Relaxed structures from a DFT study of gaseous SnCl2Br; name: bromodichlorotin

They can include metastable forms and fragments. An ion may have rearranged or come apart. Learned potentials proposed many of the starting structures.

The neutral form of SnCl2Br (1 Br, 2 Cl and 1 Sn atoms, doublet), relaxed in ωB97X-D3(BJ):
4
pbc="F F F"
Sn -0.524 -0.027 -0.377
Cl 1.219 -1.221 -1.328
Cl 0.219 2.159 -0.179
Br -0.914 -0.911 1.883

The cation of SnCl2Br (1 Br, 2 Cl and 1 Sn atoms, charge +1, singlet), relaxed in ωB97X-D3(BJ):
4
pbc="F F F"
Sn 0.004 0.005 -0.01
Cl 0.997 -1.248 -1.55
Cl -0.069 2.195 -0.363
Br -0.932 -0.951 1.922

The anion of SnCl2Br (1 Br, 2 Cl and 1 Sn atoms, charge -1, singlet), relaxed in ωB97X-D3(BJ):
4
pbc="F F F"
Sn 0.815 0.1 0.491
Cl 0.79 -1.229 -1.565
Cl -0.276 2.073 -0.464
Br -1.329 -0.944 1.538
